Relaxed crystal structures

LiHgBi (F-43m), relaxed in r2SCAN+rVV10:
{"group": "F-43m", "cell": {"a": 6.844}, "sites": [["Hg", "4a", 0, 0, 0], ["Li", "4b", 0.5, 0.5, 0.5], ["Bi", "4c", 0.25, 0.25, 0.25]]}

MgAuBi (F-43m), relaxed in r2SCAN+rVV10:
{"group": "F-43m", "cell": {"a": 6.615}, "sites": [["Bi", "4a", 0, 0, 0], ["Mg", "4b", 0.5, 0.5, 0.5], ["Au", "4c", 0.25, 0.25, 0.25]]}

NaCdBi (F-43m), relaxed in r2SCAN+rVV10:
{"group": "F-43m", "cell": {"a": 7.059}, "sites": [["Cd", "4a", 0, 0, 0], ["Na", "4b", 0.5, 0.5, 0.5], ["Bi", "4c", 0.25, 0.25, 0.25]]}

NaCdBi (F-43m), relaxed in vdW-DF-cx:
{"group": "F-43m", "cell": {"a": 7.092}, "sites": [["Cd", "4a", 0, 0, 0], ["Na", "4b", 0.5, 0.5, 0.5], ["Bi", "4c", 0.25, 0.25, 0.25]]}

MgAgBi (F-43m), relaxed in r2SCAN+rVV10:
{"group": "F-43m", "cell": {"a": 6.791}, "sites": [["Ag", "4a", 0, 0, 0], ["Mg", "4b", 0.5, 0.5, 0.5], ["Bi", "4c", 0.25, 0.25, 0.25]]}

BaAuBi (F-43m), relaxed in vdW-DF-cx:
{"group": "F-43m", "cell": {"a": 7.303}, "sites": [["Bi", "4a", 0, 0, 0], ["Ba", "4b", 0.5, 0.5, 0.5], ["Au", "4c", 0.25, 0.25, 0.25]]}

CaAgBi (F-43m), relaxed in r2SCAN+rVV10:
{"group": "F-43m", "cell": {"a": 6.886}, "sites": [["Bi", "4a", 0, 0, 0], ["Ca", "4b", 0.5, 0.5, 0.5], ["Ag", "4c", 0.25, 0.25, 0.25]]}

NaZnBi (F-43m), relaxed in vdW-DF-cx:
{"group": "F-43m", "cell": {"a": 6.712}, "sites": [["Bi", "4a", 0, 0, 0], ["Na", "4b", 0.5, 0.5, 0.5], ["Zn", "4c", 0.25, 0.25, 0.25]]}

NaZnBi (F-43m), relaxed in r2SCAN+rVV10:
{"group": "F-43m", "cell": {"a": 6.658}, "sites": [["Bi", "4a", 0, 0, 0], ["Na", "4b", 0.5, 0.5, 0.5], ["Zn", "4c", 0.25, 0.25, 0.25]]}

NaZnBi (P63mc), relaxed in r2SCAN+rVV10:
{"group": "P6_3mc", "cell": {"a": 4.688, "c": 7.56}, "sites": [["Na", "2a", 0, 0, 0], ["Zn", "2b", "1/3", "2/3", 0.1728], ["Bi", "2b", "1/3", "2/3", 0.782]]}
